Relaxed structures from a DFT study of interstitial La at the Frank partial of interstitial type in Si (Fd-3m)

They can include metastable forms and reference structures, such as a clean host or a free molecule. Learned potentials proposed many of the starting structures, and made any amorphous part.

The defect in the dipole's cell (LaSi624, net moment 1 μB), relaxed in r2SCAN:
625
Lattice="20.0514 -20.3168 -0.0005 20.2121 20.3168 -0.0013 0 0 15.3992" pbc="T T T"
Si 25.355 -12.398 0.014
Si 25.375 -10.056 0.044
Si 18.655 -9.758 0.015
Si 14.123 -9.162 0.004
Si 20.907 -9.005 0.029
Si 14.142 -6.771 0.036
Si 32.26 -3.95 0.019
Si 23.28 3.568 0.027
Si 23.311 5.947 0.011
Si 18.772 6.669 0.048
Si 18.803 9.019 0.026
Si 21.046 9.78 -0.001
Si 14.351 12.377 0.039
Si 16.625 12.95 0.005
Si 27.658 -9.536 0.084
Si 27.673 -7.156 0.091
Si 20.942 -6.651 0.055
Si 29.969 -6.707 0.129
Si 23.227 -5.958 0.066
Si 16.378 -5.901 0.054
Si 23.279 -3.574 0.082
Si 16.39 -3.522 0.097
Si 25.585 -2.866 0.083
Si 11.805 -2.811 0.111
Si 18.667 -2.74 0.095
Si 18.685 -0.368 0.145
Si 20.944 0.389 0.113
Si 21.013 2.762 0.066
Si 14.163 2.881 0.145
Si 16.447 3.597 0.107
Si 16.496 5.971 0.077
Si 9.778 6.552 0.119
Si 12.047 7.115 0.104
Si 12.052 9.489 0.094
Si 14.332 10.036 0.056
Si 29.973 -4.369 0.228
Si 9.754 4.158 0.165
Si 14.173 0.463 0.255
Si 11.912 -0.298 0.415
Si 8.304 -1.333 1.481
Si 6.017 -1.131 1.613
Si 5.95 1.129 1.669
Si 19.729 -19.144 1.795
Si 6.392 -4.756 1.844
Si 8.51 -3.628 1.839
Si 35.868 -1.956 1.84
Si 33.752 -1.148 1.829
Si 33.573 1.111 1.813
Si 31.236 1.263 1.796
Si 3.84 1.959 1.765
Si 37.787 1.976 1.801
Si 26.707 3.669 1.843
Si 22.133 16.019 1.846
Si 22.093 18.359 1.756
Si 19.946 19.163 1.791
Si 24.113 -16.059 1.881
Si 17.55 -15.997 1.869
Si 19.747 -15.201 1.876
Si 26.44 -13.254 1.938
Si 13.067 -13.216 1.882
Si 19.753 -12.869 1.907
Si 15.256 -12.237 1.901
Si 21.99 -12.138 1.92
Si 15.276 -9.876 1.927
Si 10.815 -9.564 1.889
Si 17.508 -9.018 1.943
Si 10.862 -7.187 1.884
Si 35.632 -4.26 1.911
La 28.129 -0.071 1.899
Si 24.428 0.4 1.938
Si 24.459 2.795 1.934
Si 31.141 3.624 1.853
Si 6.357 4.739 1.899
Si 33.279 4.765 1.861
Si 26.711 6.101 1.871
Si 22.171 6.686 1.945
Si 28.847 7.233 1.873
Si 22.195 9.047 1.924
Si 28.89 9.61 1.877
Si 24.417 9.921 1.904
Si 17.715 12.15 1.928
Si 24.432 12.273 1.882
Si 19.944 12.89 1.899
Si 26.619 13.237 1.863
Si 19.942 15.22 1.873
Si 28.746 -10.452 2.015
Si 22.023 -9.801 1.951
Si 24.3 -9.171 1.968
Si 24.342 -6.801 1.99
Si 17.534 -6.655 1.974
Si 26.626 -6.172 2.008
Si 12.986 -6.029 1.964
Si 19.8 -5.877 1.984
Si 33.345 -4.766 1.952
Si 26.724 -3.75 2.021
Si 12.973 -3.594 2.024
Si 19.838 -3.512 2.011
Si 22.137 -2.78 2.012
Si 15.235 -2.741 2.03
Si 22.152 -0.404 1.993
Si 17.591 2.795 2.031
Si 19.876 3.535 1.998
Si 19.913 5.898 1.972
Si 13.111 6.188 2.031
Si 15.389 6.815 2.001
Si 8.693 7.487 2.028
Si 15.418 9.176 1.98
Si 17.689 9.815 1.95
Si 10.975 10.384 2.032
Si 13.27 13.226 1.97
Si 31.031 -7.575 2.061
Si 29.036 -3.139 2.079
Si 17.562 0.419 2.083
Si 10.788 3.152 2.123
Si 13.069 3.786 2.061
Si 15.3 -0.347 2.153
Si 10.872 0.718 2.416
Si 8.824 -0.062 3.343
Si 5.035 -1.918 3.558
Si 7.147 1.598 3.589
Si 20.745 -18.34 3.721
Si 2.881 -1.151 3.673
Si 36.878 -1.147 3.747
Si 2.834 1.161 3.689
Si 36.795 1.166 3.724
Si 34.631 1.93 3.701
Si 18.958 18.355 3.728
Si 20.824 -15.998 3.797
Si 23.041 -15.26 3.808
Si 16.454 -15.229 3.796
Si 16.429 -12.906 3.823
Si 23.078 -12.947 3.842
Si 18.644 -12.096 3.834
Si 11.965 -10.216 3.818
Si 9.714 -6.534 3.8
Si 5.186 -4.206 3.759
Si 9.733 -4.145 3.786
Si 32.579 -1.63 3.759
Si 30.911 0.046 3.809
Si 27.851 3.034 3.817
Si 7.439 3.882 3.821
Si 29.976 4.223 3.798
Si 34.493 4.228 3.784
Si 29.998 6.6 3.804
Si 25.567 6.803 3.831
Si 32.13 7.741 3.81
Si 25.584 9.197 3.815
Si 21.045 9.782 3.846
Si 27.746 10.262 3.806
Si 21.055 12.122 3.823
Si 27.791 12.625 3.79
Si 23.262 12.942 3.801
Si 16.655 15.262 3.832
Si 23.228 15.259 3.773
Si 18.867 16.013 3.799
Si 25.358 -12.391 3.863
Si 25.38 -10.048 3.892
Si 18.659 -9.753 3.864
Si 27.665 -9.52 3.931
Si 14.126 -9.157 3.854
Si 20.911 -9 3.878
Si 27.679 -7.136 3.937
Si 14.146 -6.766 3.885
Si 20.95 -6.645 3.905
Si 16.383 -5.897 3.902
Si 23.235 -5.948 3.917
Si 32.258 -3.921 3.886
Si 23.304 -3.563 3.938
Si 16.398 -3.518 3.943
Si 25.61 -2.835 3.939
Si 18.68 -2.737 3.939
Si 25.494 -0.386 3.933
Si 21.021 0.382 3.944
Si 21.044 2.755 3.912
Si 23.319 3.547 3.887
Si 23.333 5.928 3.861
Si 16.495 5.972 3.925
Si 18.77 6.671 3.895
Si 18.801 9.021 3.873
Si 14.332 10.035 3.907
Si 14.354 12.376 3.89
Si 16.627 12.948 3.854
Si 29.957 -6.61 3.986
Si 29.946 -4.23 4.017
Si 11.804 -2.812 3.959
Si 18.735 -0.365 3.977
Si 14.162 2.882 3.992
Si 16.446 3.598 3.954
Si 9.752 4.159 4.015
Si 9.777 6.553 3.968
Si 12.047 7.113 3.958
Si 12.053 9.484 3.953
Si 14.168 0.464 4.102
Si 11.908 -0.298 4.264
Si 28.925 -0.953 4.474
Si 27.422 0.83 4.756
Si 8.299 -1.333 5.328
Si 6.012 -1.131 5.46
Si 5.942 1.129 5.519
Si 19.737 -19.142 5.648
Si 31.482 1.387 5.643
Si 3.831 1.959 5.615
Si 22.095 18.361 5.613
Si 24.112 -16.058 5.73
Si 17.55 -15.994 5.72
Si 19.747 -15.202 5.726
Si 13.086 -13.195 5.735
Si 10.817 -9.561 5.742
Si 10.865 -7.186 5.735
Si 6.39 -4.756 5.691
Si 8.508 -3.628 5.688
Si 35.906 -1.967 5.675
Si 33.81 -1.134 5.65
Si 33.749 1.134 5.654
Si 37.799 1.979 5.658
Si 31.185 3.687 5.725
Si 6.357 4.741 5.748
Si 33.306 4.797 5.72
Si 28.839 7.241 5.737
Si 28.894 9.614 5.735
Si 24.421 9.912 5.737
Si 24.433 12.267 5.72
Si 19.945 12.889 5.748
Si 26.619 13.236 5.709
Si 19.946 15.219 5.722
Si 22.135 16.021 5.695
Si 19.95 19.164 5.653
Si 26.441 -13.252 5.787
Si 19.753 -12.87 5.756
Si 15.269 -12.225 5.752
Si 21.989 -12.141 5.769
Si 15.281 -9.868 5.777
Si 22.018 -9.805 5.801
Si 24.295 -9.179 5.818
Si 17.511 -9.014 5.792
Si 24.329 -6.814 5.843
Si 17.534 -6.653 5.823
Si 12.988 -6.028 5.813
Si 19.798 -5.877 5.832
Si 33.348 -4.764 5.803
Si 35.641 -4.264 5.761
Si 24.475 2.776 5.816
Si 19.879 3.532 5.834
Si 26.717 3.681 5.8
Si 19.916 5.896 5.814
Si 26.707 6.113 5.786
Si 22.174 6.685 5.783
Si 15.389 6.814 5.85
Si 22.196 9.046 5.766
Si 15.419 9.174 5.829
Si 17.689 9.814 5.799
Si 17.717 12.149 5.777
Si 13.273 13.229 5.819
Si 28.747 -10.445 5.863
Si 31.027 -7.54 5.9
Si 26.611 -6.195 5.862
Si 26.65 -3.783 5.899
Si 12.975 -3.593 5.872
Si 19.835 -3.514 5.858
Si 22.126 -2.778 5.86
Si 15.238 -2.74 5.874
Si 22.128 -0.402 5.891
Si 17.573 0.418 5.91
Si 24.397 0.38 5.886
Si 17.594 2.794 5.872
Si 13.068 3.783 5.91
Si 13.112 6.184 5.881
Si 8.694 7.492 5.877
Si 10.971 10.407 5.877
Si 15.308 -0.347 5.988
Si 10.786 3.151 5.972
Si 28.963 -3.344 6.095
Si 10.867 0.717 6.265
Si 29.092 -1.051 6.795
Si 8.819 -0.061 7.191
Si 5.038 -1.919 7.41
Si 7.14 1.598 7.438
Si 2.886 -1.15 7.527
Si 31.024 0.034 7.487
Si 2.831 1.161 7.544
Si 20.741 -18.341 7.582
Si 20.824 -15.998 7.647
Si 9.714 -6.53 7.649
Si 5.187 -4.207 7.609
Si 9.732 -4.143 7.634
Si 32.667 -1.631 7.591
Si 36.866 -1.15 7.608
Si 36.839 1.164 7.601
Si 34.695 1.938 7.58
Si 34.506 4.233 7.643
Si 27.789 12.632 7.64
Si 23.265 12.938 7.644
Si 23.23 15.256 7.62
Si 18.874 16.011 7.648
Si 18.949 18.354 7.587
Si 23.042 -15.262 7.658
Si 16.462 -15.225 7.651
Si 16.433 -12.903 7.675
Si 23.077 -12.948 7.692
Si 25.357 -12.394 7.713
Si 18.646 -12.096 7.685
Si 11.962 -10.224 7.669
Si 25.379 -10.051 7.743
Si 18.657 -9.756 7.715
Si 14.123 -9.161 7.704
Si 20.906 -9.006 7.728
Si 14.143 -6.77 7.735
Si 32.269 -3.91 7.732
Si 27.891 2.856 7.719
Si 23.291 3.56 7.724
Si 7.438 3.882 7.669
Si 29.956 4.191 7.655
Si 23.316 5.941 7.71
Si 29.987 6.579 7.658
Si 18.771 6.669 7.739
Si 25.533 6.861 7.684
Si 32.125 7.729 7.66
Si 18.803 9.019 7.72
Si 25.566 9.235 7.673
Si 21.046 9.781 7.691
Si 27.742 10.272 7.655
Si 21.057 12.12 7.671
Si 14.356 12.374 7.738
Si 16.629 12.946 7.705
Si 16.665 15.259 7.68
Si 27.664 -9.525 7.783
Si 27.679 -7.142 7.794
Si 20.937 -6.655 7.755
Si 23.217 -5.966 7.768
Si 16.379 -5.9 7.751
Si 23.258 -3.587 7.791
Si 16.392 -3.521 7.792
Si 25.544 -2.876 7.815
Si 11.805 -2.812 7.807
Si 18.67 -2.739 7.786
Si 18.69 -0.367 7.83
Si 25.534 -0.448 7.836
Si 20.951 0.385 7.791
Si 21.021 2.759 7.761
Si 14.163 2.879 7.838
Si 16.447 3.596 7.798
Si 16.496 5.97 7.771
Si 9.776 6.553 7.816
Si 12.046 7.114 7.803
Si 12.052 9.488 7.795
Si 14.333 10.033 7.755
Si 29.97 -6.659 7.875
Si 14.172 0.462 7.943
Si 9.752 4.158 7.864
Si 29.973 -4.291 7.978
Si 11.911 -0.299 8.107
Si 27.783 0.333 8.166
Si 8.3 -1.332 9.179
Si 6.013 -1.132 9.312
Si 5.941 1.128 9.371
Si 31.421 1.324 9.434
Si 19.743 -19.145 9.519
Si 6.39 -4.753 9.543
Si 8.51 -3.626 9.537
Si 35.894 -1.967 9.545
Si 33.795 -1.134 9.534
Si 33.705 1.129 9.477
Si 3.829 1.958 9.47
Si 37.808 1.978 9.539
Si 22.138 16.017 9.545
Si 22.097 18.358 9.464
Si 19.952 19.162 9.507
Si 24.11 -16.06 9.581
Si 17.557 -15.995 9.573
Si 19.751 -15.202 9.578
Si 26.439 -13.256 9.638
Si 13.08 -13.21 9.583
Si 19.754 -12.871 9.608
Si 15.263 -12.232 9.602
Si 21.989 -12.143 9.621
Si 15.277 -9.874 9.627
Si 10.813 -9.564 9.59
Si 17.506 -9.019 9.642
Si 10.862 -7.187 9.584
Si 33.364 -4.769 9.638
Si 35.652 -4.268 9.608
Si 24.435 2.784 9.646
Si 31.18 3.645 9.557
Si 26.674 3.706 9.581
Si 6.355 4.738 9.598
Si 33.3 4.778 9.573
Si 26.687 6.122 9.594
Si 22.161 6.693 9.632
Si 28.833 7.239 9.579
Si 22.19 9.053 9.618
Si 28.888 9.614 9.581
Si 17.692 9.811 9.648
Si 24.408 9.936 9.593
Si 17.72 12.146 9.627
Si 24.427 12.284 9.576
Si 19.948 12.887 9.597
Si 26.618 13.241 9.56
Si 19.948 15.217 9.574
Si 28.747 -10.455 9.712
Si 22.016 -9.807 9.651
Si 24.292 -9.182 9.669
Si 24.321 -6.817 9.692
Si 17.526 -6.658 9.673
Si 26.604 -6.203 9.716
Si 12.985 -6.03 9.663
Si 19.789 -5.883 9.682
Si 26.631 -3.791 9.741
Si 12.972 -3.595 9.722
Si 19.816 -3.52 9.711
Si 22.101 -2.784 9.712
Si 15.233 -2.742 9.725
Si 22.071 -0.406 9.711
Si 24.309 0.38 9.675
Si 17.583 2.795 9.723
Si 19.864 3.538 9.684
Si 19.906 5.901 9.665
Si 13.114 6.181 9.727
Si 15.391 6.811 9.698
Si 8.693 7.485 9.727
Si 15.421 9.171 9.677
Si 10.977 10.376 9.735
Si 13.277 13.223 9.668
Si 31.039 -7.584 9.765
Si 15.29 -0.348 9.842
Si 17.546 0.419 9.763
Si 10.788 3.15 9.821
Si 13.07 3.781 9.757
Si 28.899 -3.143 9.888
Si 10.874 0.715 10.113
Si 28.752 -0.665 10.334
Si 8.826 -0.062 11.04
Si 5.038 -1.918 11.262
Si 30.813 0.025 11.268
Si 7.147 1.597 11.286
Si 20.745 -18.341 11.446
Si 32.526 -1.619 11.409
Si 2.884 -1.152 11.38
Si 2.834 1.159 11.402
Si 34.618 1.92 11.435
Si 18.953 18.352 11.442
Si 20.824 -15.999 11.501
Si 23.042 -15.262 11.51
Si 16.461 -15.232 11.501
Si 16.429 -12.91 11.524
Si 23.076 -12.949 11.544
Si 18.642 -12.1 11.535
Si 11.959 -10.225 11.517
Si 9.714 -6.53 11.498
Si 5.186 -4.206 11.461
Si 9.732 -4.142 11.484
Si 36.87 -1.15 11.463
Si 36.783 1.162 11.455
Si 27.789 2.999 11.524
Si 7.439 3.881 11.519
Si 29.951 4.185 11.483
Si 34.506 4.221 11.491
Si 29.985 6.575 11.498
Si 25.528 6.859 11.514
Si 32.121 7.728 11.504
Si 25.565 9.237 11.512
Si 21.043 9.784 11.545
Si 27.74 10.274 11.504
Si 21.055 12.123 11.524
Si 27.789 12.634 11.489
Si 23.261 12.944 11.501
Si 16.664 15.257 11.533
Si 23.228 15.261 11.476
Si 18.874 16.009 11.5
Si 25.356 -12.396 11.563
Si 25.377 -10.054 11.592
Si 18.653 -9.759 11.565
Si 27.664 -9.536 11.633
Si 14.121 -9.164 11.553
Si 20.902 -9.009 11.578
Si 27.669 -7.155 11.637
Si 14.14 -6.772 11.585
Si 20.931 -6.658 11.605
Si 23.212 -5.968 11.618
Si 16.375 -5.902 11.602
Si 32.283 -3.918 11.56
Si 23.248 -3.588 11.642
Si 16.385 -3.524 11.644
Si 18.661 -2.741 11.639
Si 25.35 -0.428 11.627
Si 20.927 0.388 11.63
Si 21.006 2.761 11.607
Si 23.273 3.567 11.564
Si 23.307 5.947 11.556
Si 16.494 5.971 11.625
Si 18.768 6.671 11.594
Si 18.801 9.021 11.574
Si 12.06 9.467 11.646
Si 14.336 10.029 11.604
Si 14.362 12.37 11.586
Si 16.634 12.943 11.555
Si 29.945 -6.626 11.674
Si 29.979 -4.238 11.711
Si 25.532 -2.864 11.653
Si 11.805 -2.812 11.659
Si 18.673 -0.368 11.676
Si 14.161 2.881 11.691
Si 16.444 3.597 11.652
Si 9.753 4.156 11.714
Si 9.778 6.549 11.667
Si 12.051 7.1 11.655
Si 14.169 0.463 11.801
Si 27.456 0.593 11.926
Si 11.91 -0.298 11.962
Si 8.306 -1.332 13.028
Si 6.019 -1.131 13.162
Si 5.953 1.128 13.221
Si 33.718 -1.146 13.341
Si 33.57 1.116 13.321
Si 31.251 1.263 13.275
Si 3.844 1.959 13.318
Si 22.095 18.359 13.318
Si 19.717 -19.145 13.368
Si 24.113 -16.059 13.431
Si 17.55 -15.999 13.424
Si 19.746 -15.205 13.429
Si 13.072 -13.219 13.427
Si 15.258 -12.239 13.449
Si 10.814 -9.562 13.439
Si 10.862 -7.185 13.434
Si 6.391 -4.754 13.393
Si 8.51 -3.627 13.388
Si 35.839 -1.957 13.368
Si 37.771 1.973 13.388
Si 31.168 3.611 13.39
Si 26.631 3.776 13.426
Si 6.358 4.738 13.449
Si 33.289 4.765 13.409
Si 26.672 6.171 13.446
Si 28.837 7.244 13.424
Si 28.889 9.617 13.429
Si 24.412 9.926 13.443
Si 24.429 12.277 13.426
Si 26.618 13.24 13.411
Si 19.944 15.218 13.427
Si 22.134 16.019 13.399
Si 19.949 19.163 13.36
Si 26.441 -13.255 13.487
Si 19.75 -12.873 13.458
Si 21.986 -12.145 13.471
Si 15.274 -9.879 13.476
Si 22.014 -9.809 13.5
Si 24.291 -9.186 13.518
Si 17.504 -9.022 13.492
Si 24.321 -6.821 13.54
Si 17.524 -6.661 13.524
Si 12.986 -6.029 13.514
Si 19.787 -5.886 13.534
Si 33.354 -4.772 13.49
Si 35.639 -4.263 13.453
Si 24.212 0.394 13.507
Si 24.41 2.798 13.491
Si 19.866 3.537 13.54
Si 19.907 5.9 13.518
Si 22.162 6.693 13.486
Si 22.19 9.052 13.469
Si 15.42 9.174 13.53
Si 17.691 9.813 13.502
Si 17.718 12.147 13.481
Si 19.947 12.888 13.452
Si 13.274 13.221 13.508
Si 28.747 -10.455 13.564
Si 31.032 -7.57 13.575
Si 26.604 -6.214 13.558
Si 26.657 -3.801 13.567
Si 12.972 -3.594 13.574
Si 19.812 -3.524 13.563
Si 22.096 -2.787 13.565
Si 15.233 -2.741 13.578
Si 22.007 -0.411 13.566
Si 17.557 0.42 13.624
Si 17.584 2.795 13.577
Si 13.07 3.781 13.612
Si 13.114 6.18 13.583
Si 15.391 6.812 13.552
Si 8.694 7.485 13.577
Si 10.974 10.385 13.562
Si 28.988 -3.374 13.72
Si 15.297 -0.347 13.697
Si 10.788 3.15 13.673
Si 10.875 0.716 13.966
Si 27.547 0.542 14.341
Si 28.975 -1.298 14.849
Si 8.828 -0.064 14.893
Si 5.045 -1.92 15.11
Si 7.152 1.598 15.139
Si 2.893 -1.151 15.226
Si 30.89 -0.042 15.207
Si 2.84 1.16 15.242
Si 27.864 2.929 15.245
Si 20.752 -18.341 15.279
Si 20.825 -15.999 15.349
Si 16.447 -15.238 15.349
Si 9.714 -6.53 15.349
Si 5.187 -4.208 15.311
Si 9.733 -4.142 15.335
Si 32.596 -1.66 15.3
Si 36.829 -1.151 15.295
Si 25.482 -0.423 15.313
Si 36.727 1.162 15.299
Si 34.54 1.908 15.271
Si 29.971 4.19 15.308
Si 34.485 4.214 15.336
Si 29.994 6.58 15.341
Si 27.79 12.633 15.34
Si 23.23 15.256 15.325
Si 18.863 16.014 15.349
Si 18.922 18.358 15.28
Si 23.042 -15.262 15.359
Si 16.422 -12.913 15.373
Si 23.075 -12.95 15.393
Si 18.638 -12.101 15.385
Si 11.962 -10.223 15.366
Si 7.441 3.882 15.37
Si 25.53 6.864 15.382
Si 32.127 7.73 15.351
Si 25.567 9.24 15.373
Si 27.742 10.273 15.354
Si 21.057 12.12 15.376
Si 23.265 12.937 15.353
Si 16.652 15.265 15.382
